Relaxed structures from a DFT study of these cases:
- Mo (Im-3m)
- pseudomorphic Mo on Pd(110)

They can include metastable forms and reference structures, such as a clean host or a free molecule. Learned potentials proposed many of the starting structures, and made any amorphous part.

Whole layers (MoPd11, net moment 3.6 μB), relaxed in r2SCAN+rVV10 with the first 3 atoms held:
12
Lattice="2.7509 0 0 0 3.8904 0 0 0 35.8" pbc="T T F"
Pd 0 0 2
Pd 1.375 1.945 3.376
Pd 0 0 4.751
Pd 1.375 1.945 6.14
Pd 0 0 7.508
Pd 1.375 1.945 8.889
Pd 0 0 10.273
Pd 1.375 1.945 11.661
Pd 0 0 13.025
Pd 1.375 1.945 14.444
Pd 0 0 15.874
Mo 1.375 1.945 16.986

Whole layers (MoPd11), relaxed in PBEsol with the first 3 atoms held:
12
Lattice="2.7403 0 0 0 3.8754 0 0 0 35.6618" pbc="T T F"
Pd 0 0 1.992
Pd 1.37 1.938 3.362
Pd 0 0 4.733
Pd 1.37 1.938 6.112
Pd 0 0 7.477
Pd 1.37 1.938 8.85
Pd 0 0 10.226
Pd 1.37 1.938 11.606
Pd 0 0 12.964
Pd 1.37 1.938 14.372
Pd 0 0 15.8
Mo 1.37 1.938 16.91

Whole layers (MoPd11), relaxed in rev-vdW-DF2 with the first 3 atoms held:
12
Lattice="2.769 0 0 0 3.916 0 0 0 36.0356" pbc="T T F"
Pd 0 0 2.013
Pd 1.385 1.958 3.398
Pd 0 0 4.782
Pd 1.385 1.958 6.176
Pd 0 0 7.556
Pd 1.384 1.958 8.943
Pd 0 0 10.334
Pd 1.384 1.958 11.729
Pd 0 0 13.1
Pd 1.384 1.958 14.524
Pd 2.769 0 15.967
Mo 1.384 1.958 17.078

Whole layers (MoPd11, net moment 2.3 μB), relaxed in RPBE with the first 3 atoms held:
12
Lattice="2.8144 0 0 0 3.9801 0 0 0 36.6255" pbc="T T F"
Pd 0 0 2.046
Pd 1.407 1.99 3.453
Pd 0 0 4.86
Pd 1.407 1.99 6.28
Pd 0 0 7.68
Pd 1.407 1.99 9.089
Pd 0 0 10.506
Pd 1.407 1.99 11.925
Pd 0 0 13.317
Pd 1.407 1.99 14.772
Pd 0 0 16.241
Mo 1.407 1.99 17.329

Whole layers (Mo2Pd11, net moment 3.6 μB), relaxed in r2SCAN+rVV10 with the first 3 atoms held:
13
Lattice="2.7509 0 0 0 3.8904 0 0 0 35.8" pbc="T T F"
Pd 0 0 2
Pd 1.375 1.945 3.376
Pd 0 0 4.751
Pd 1.376 1.945 6.141
Pd 0.001 0 7.506
Pd 1.376 1.945 8.888
Pd 0.001 0 10.272
Pd 1.377 1.945 11.65
Pd 0.002 0 13.037
Pd 1.377 1.945 14.436
Pd 0.002 0 15.831
Mo 1.378 1.945 17.131
Mo 0.003 0 18.558

Whole layers (Mo2Pd11, net moment 3.6 μB), relaxed in r2SCAN+rVV10 with the first 3 atoms held:
13
Lattice="2.7509 0 0 0 3.8904 0 0 0 35.8" pbc="T T F"
Pd 0 0 2
Pd 1.375 1.945 3.376
Pd 0 0 4.751
Pd 1.376 1.945 6.141
Pd 0.001 0 7.505
Pd 1.375 1.946 8.887
Pd 0 0.001 10.27
Pd 1.377 1.946 11.646
Pd 0.001 0.001 13.034
Pd 1.373 1.946 14.427
Pd 2.75 0 15.821
Mo 1.317 1.946 17.163
Mo 0.417 0 18.538

Whole layers (Mo2Pd11), relaxed in PBEsol with the first 3 atoms held:
13
Lattice="2.7403 0 0 0 3.8754 0 0 0 35.6618" pbc="T T F"
Pd 0 0 1.992
Pd 1.37 1.938 3.362
Pd 0 0 4.733
Pd 1.371 1.938 6.112
Pd 0.002 0 7.474
Pd 1.373 1.938 8.847
Pd 0.007 0 10.224
Pd 1.381 1.938 11.593
Pd 0.009 0 12.973
Pd 1.376 1.938 14.356
Pd 0.009 0 15.748
Mo 1.321 1.938 17.079
Mo 0.401 0 18.444

Whole layers (Mo2Pd11), relaxed in rev-vdW-DF2 with the first 3 atoms held:
13
Lattice="2.769 0 0 0 3.916 0 0 0 36.0356" pbc="T T F"
Pd 0 0 2.013
Pd 1.385 1.958 3.398
Pd 0 0 4.782
Pd 1.384 1.958 6.177
Pd 0 0 7.553
Pd 1.386 1.958 8.94
Pd 0.004 0 10.332
Pd 1.391 1.958 11.715
Pd 0.004 0 13.109
Pd 1.384 1.958 14.508
Pd 0.002 0 15.91
Mo 1.327 1.958 17.254
Mo 0.42 0 18.62

Whole layers (Mo2Pd11, net moment 2.2 μB), relaxed in RPBE with the first 3 atoms held:
13
Lattice="2.8144 0 0 0 3.9801 0 0 0 36.6255" pbc="T T F"
Pd 0 0 2.046
Pd 1.407 1.99 3.453
Pd 0 0 4.86
Pd 1.408 1.99 6.28
Pd 0.001 0 7.675
Pd 1.409 1.99 9.087
Pd 0.005 0 10.502
Pd 1.415 1.99 11.908
Pd 0.005 0 13.327
Pd 1.409 1.99 14.752
Pd 0.002 0 16.172
Mo 1.345 1.99 17.535
Mo 0.438 0 18.88

Whole layers (Mo2Pd11, net moment 3.6 μB), relaxed in r2SCAN+rVV10 with the first 3 atoms held:
13
Lattice="2.7509 0 0 0 3.8904 0 0 0 35.8" pbc="T T F"
Pd 0 0 2
Pd 1.375 1.945 3.376
Pd 0 0 4.751
Pd 1.375 1.945 6.141
Pd 2.751 0 7.505
Pd 1.376 1.945 8.888
Pd 0.001 0 10.27
Pd 1.375 1.945 11.646
Pd 0.002 0 13.035
Pd 1.382 1.945 14.428
Pd 0.006 0 15.822
Mo 1.44 1.945 17.164
Mo 2.341 0 18.539

Whole layers (Mo2Pd11, net moment 4.7 μB), relaxed in r2SCAN+rVV10 with the first 3 atoms held:
13
Lattice="2.7509 0 0 0 3.8904 0 0 0 35.8" pbc="T T F"
Pd 0 0 2
Pd 1.375 1.945 3.376
Pd 0 0 4.751
Pd 1.375 1.945 6.141
Pd 0 0 7.504
Pd 1.375 1.945 8.886
Pd 0 0 10.268
Pd 1.375 1.945 11.643
Pd 0 0 13.032
Pd 1.375 1.945 14.426
Pd 0 0 15.871
Mo 1.375 1.945 17.072
Mo 1.375 0 18.578

Whole layers (Mo2Pd11, net moment 3.6 μB), relaxed in r2SCAN+rVV10 with the first 3 atoms held:
13
Lattice="2.7509 0 0 0 3.8904 0 0 0 35.8" pbc="T T F"
Pd 0 0 2
Pd 1.375 1.945 3.376
Pd 0 0 4.751
Pd 1.375 1.945 6.14
Pd 0 0 7.504
Pd 1.375 1.945 8.891
Pd 0 0 10.263
Pd 1.375 1.945 11.652
Pd 0 0 13.018
Pd 1.375 1.945 14.467
Pd 0 0 15.729
Mo 0 1.945 17.349
Mo 1.375 0 18.294

Whole layers (Mo2Pd11, net moment 4.8 μB), relaxed in r2SCAN+rVV10 with the first 3 atoms held:
13
Lattice="2.7509 0 0 0 3.8904 0 0 0 35.8" pbc="T T F"
Pd 0 0 2
Pd 1.375 1.945 3.376
Pd 0 0 4.751
Pd 1.375 1.945 6.142
Pd 0 0 7.505
Pd 1.375 1.945 8.89
Pd 0 0 10.267
Pd 1.375 1.945 11.647
Pd 0 0 13.016
Pd 1.375 1.945 14.45
Pd 0 0 15.716
Mo 0 1.945 17.306
Mo 0 0 18.782

Whole layers (Mo3Pd11), relaxed in PBEsol with the first 3 atoms held:
14
Lattice="2.7403 0 0 0 3.8754 0 0 0 35.6618" pbc="T T F"
Pd 0 0 1.992
Pd 1.37 1.938 3.362
Pd 0 0 4.733
Pd 1.37 1.938 6.112
Pd 2.739 0 7.474
Pd 1.368 1.938 8.847
Pd 2.737 0 10.224
Pd 1.365 1.938 11.596
Pd 2.738 0 12.971
Pd 1.38 1.938 14.366
Pd 0.018 0 15.751
Mo 1.346 1.938 17.067
Mo 0.257 0 18.519
Mo 2.09 1.938 19.744

Whole layers (Mo3Pd11), relaxed in rev-vdW-DF2 with the first 3 atoms held:
14
Lattice="2.769 0 0 0 3.916 0 0 0 36.0356" pbc="T T F"
Pd 0 0 2.013
Pd 1.385 1.958 3.398
Pd 0 0 4.782
Pd 1.385 1.958 6.177
Pd 0.001 0 7.553
Pd 1.385 1.958 8.941
Pd 2.768 0 10.332
Pd 1.384 1.958 11.719
Pd 0.004 0 13.107
Pd 1.403 1.958 14.519
Pd 0.027 0 15.912
Mo 1.367 1.958 17.245
Mo 0.286 0 18.687
Mo 2.139 1.958 19.902

Whole layers (Mo3Pd11, net moment 2.2 μB), relaxed in RPBE with the first 3 atoms held:
14
Lattice="2.8144 0 0 0 3.9801 0 0 0 36.6255" pbc="T T F"
Pd 0 0 2.046
Pd 1.407 1.99 3.453
Pd 0 0 4.86
Pd 1.408 1.99 6.28
Pd 0.001 0 7.676
Pd 1.409 1.99 9.088
Pd 0.002 0 10.502
Pd 1.411 1.99 11.912
Pd 0.011 0 13.325
Pd 1.433 1.99 14.764
Pd 0.032 0 16.173
Mo 1.39 1.99 17.544
Mo 0.322 0 18.947
Mo 2.184 1.99 20.117

Whole layers (Mo3Pd11, net moment 4.2 μB), relaxed in r2SCAN+rVV10 with the first 3 atoms held:
14
Lattice="2.7509 0 0 0 3.8904 0 0 0 35.8" pbc="T T F"
Pd 0 0 2
Pd 1.375 1.945 3.376
Pd 0 0 4.751
Pd 1.373 1.945 6.141
Pd 2.747 0 7.505
Pd 1.37 1.945 8.889
Pd 2.744 0 10.266
Pd 1.367 1.945 11.646
Pd 2.741 0 13.037
Pd 1.365 1.945 14.426
Pd 2.739 0 15.822
Mo 1.363 1.945 17.246
Mo 2.738 0 18.595
Mo 1.364 1.945 19.82

Whole layers (Mo3Pd11, net moment 3.5 μB), relaxed in r2SCAN+rVV10 with the first 3 atoms held:
14
Lattice="2.7509 0 0 0 3.8904 0 0 0 35.8" pbc="T T F"
Pd 0 0 2
Pd 1.375 1.945 3.376
Pd 0 0 4.751
Pd 1.375 1.945 6.141
Pd 0 0 7.504
Pd 1.375 1.945 8.886
Pd 0 0 10.27
Pd 1.375 1.945 11.641
Pd 0 0 13.036
Pd 1.375 1.945 14.434
Pd 0 0 15.886
Mo 1.375 1.945 17.082
Mo 1.375 0 18.629
Mo 1.375 1.945 20.055

Whole layers (Mo3Pd11, net moment 3.5 μB), relaxed in r2SCAN+rVV10 with the first 3 atoms held:
14
Lattice="2.7509 0 0 0 3.8904 0 0 0 35.8" pbc="T T F"
Pd 0 0 2
Pd 1.375 1.945 3.376
Pd 0 0 4.751
Pd 1.375 1.945 6.141
Pd 0 0 7.506
Pd 1.375 1.945 8.888
Pd 2.75 0 10.271
Pd 1.375 1.945 11.65
Pd 2.746 0 13.033
Pd 1.36 1.945 14.438
Pd 2.727 0 15.824
Mo 1.389 1.945 17.148
Mo 2.455 0 18.599
Mo 0.609 1.945 19.834

Whole layers (Mo3Pd11, net moment 3.7 μB), relaxed in r2SCAN+rVV10 with the first 3 atoms held:
14
Lattice="2.7509 0 0 0 3.8904 0 0 0 35.8" pbc="T T F"
Pd 0 0 2
Pd 1.375 1.945 3.376
Pd 0 0 4.751
Pd 1.375 1.945 6.141
Pd 0 0 7.507
Pd 1.375 1.945 8.89
Pd 0 0 10.266
Pd 1.375 1.945 11.651
Pd 0 0 13.014
Pd 1.375 1.945 14.459
Pd 0 0 15.724
Mo 0 1.945 17.324
Mo 1.375 0 18.452
Mo 1.375 1.945 19.902

Whole layers (Mo3Pd11, net moment 3.5 μB), relaxed in r2SCAN+rVV10 with the first 3 atoms held:
14
Lattice="2.7509 0 0 0 3.8904 0 0 0 35.8" pbc="T T F"
Pd 0 0 2
Pd 1.375 1.945 3.376
Pd 0 0 4.751
Pd 1.375 1.945 6.141
Pd 0 0 7.503
Pd 1.375 1.945 8.888
Pd 0 0 10.264
Pd 1.375 1.945 11.647
Pd 0 0 13.018
Pd 1.375 1.945 14.453
Pd 0 0 15.733
Mo 0 1.945 17.262
Mo 0 0 18.794
Mo 1.375 1.945 19.863

Whole layers (Mo3Pd11, net moment 3.5 μB), relaxed in r2SCAN+rVV10 with the first 3 atoms held:
14
Lattice="2.7509 0 0 0 3.8904 0 0 0 35.8" pbc="T T F"
Pd 0 0 2
Pd 1.375 1.945 3.376
Pd 0 0 4.751
Pd 1.375 1.945 6.141
Pd 0 0 7.504
Pd 1.375 1.945 8.89
Pd 0 0 10.264
Pd 1.375 1.945 11.649
Pd 0 0 13.018
Pd 1.375 1.945 14.454
Pd 0 0 15.74
Mo 0 1.945 17.302
Mo 0 0 18.821
Mo 0 1.945 20.258

Whole layers (Mo3Pd11, net moment 3.5 μB), relaxed in r2SCAN+rVV10 with the first 3 atoms held:
14
Lattice="2.7509 0 0 0 3.8904 0 0 0 35.8" pbc="T T F"
Pd 0 0 2
Pd 1.375 1.945 3.376
Pd 0 0 4.751
Pd 1.376 1.945 6.141
Pd 0 0 7.506
Pd 1.376 1.945 8.888
Pd 0.001 0 10.271
Pd 1.376 1.945 11.65
Pd 0.005 0 13.034
Pd 1.392 1.946 14.438
Pd 0.024 0 15.824
Mo 1.363 1.946 17.147
Mo 0.297 0 18.6
Mo 2.143 1.946 19.836

Whole layers (MoPd11, net moment 3.2 μB), relaxed in r2SCAN+rVV10 with the first 3 atoms held:
12
Lattice="2.7509 0 0 0 3.8904 0 0 0 35.8" pbc="T T F"
Pd 0 0 2
Pd 1.375 1.945 3.376
Pd 0 0 4.751
Pd 1.375 1.945 6.142
Pd 0 0 7.507
Pd 1.375 1.945 8.898
Pd 0 0 10.277
Pd 1.375 1.945 11.648
Pd 0 0 13.07
Pd 1.375 1.945 14.421
Mo 0 0 15.704
Pd 1.375 1.945 17.096

Whole layers (MoPd11), relaxed in PBEsol with the first 3 atoms held:
12
Lattice="2.7403 0 0 0 3.8754 0 0 0 35.6618" pbc="T T F"
Pd 0 0 1.992
Pd 1.37 1.938 3.362
Pd 0 0 4.733
Pd 1.37 1.938 6.114
Pd 0 0 7.476
Pd 1.37 1.938 8.857
Pd 0 0 10.231
Pd 1.37 1.938 11.593
Pd 0 0 13.004
Pd 1.37 1.938 14.355
Mo 0 0 15.636
Pd 1.37 1.938 17.011

Whole layers (MoPd11), relaxed in rev-vdW-DF2 with the first 3 atoms held:
12
Lattice="2.769 0 0 0 3.916 0 0 0 36.0356" pbc="T T F"
Pd 0 0 2.013
Pd 1.385 1.958 3.398
Pd 0 0 4.782
Pd 1.385 1.958 6.179
Pd 0 0 7.555
Pd 1.385 1.958 8.95
Pd 0 0 10.339
Pd 1.385 1.958 11.714
Pd 0 0 13.142
Pd 1.385 1.958 14.504
Mo 0 0 15.787
Pd 1.385 1.958 17.185

Whole layers (MoPd11, net moment 2.1 μB), relaxed in RPBE with the first 3 atoms held:
12
Lattice="2.8144 0 0 0 3.9801 0 0 0 36.6255" pbc="T T F"
Pd 0 0 2.046
Pd 1.407 1.99 3.453
Pd 0 0 4.86
Pd 1.407 1.99 6.282
Pd 0 0 7.679
Pd 1.407 1.99 9.098
Pd 0 0 10.511
Pd 1.407 1.99 11.908
Pd 0 0 13.367
Pd 1.407 1.99 14.744
Mo 0 0 16.019
Pd 1.407 1.99 17.444
